Relaxed crystal structures

ScSbO4 (P21212), relaxed in r2SCAN:
{"group": "P2_12_12", "cell": {"a": 5.127, "b": 4.724, "c": 5.742}, "sites": [["Sc", "2a", 0, 0, 0.935], ["Sb", "2b", 0, 0.5, 0.409], ["O", "4c", 0.3325, 0.216, 0.8444], ["O", "4c", 0.8247, 0.2442, 0.6337]]}
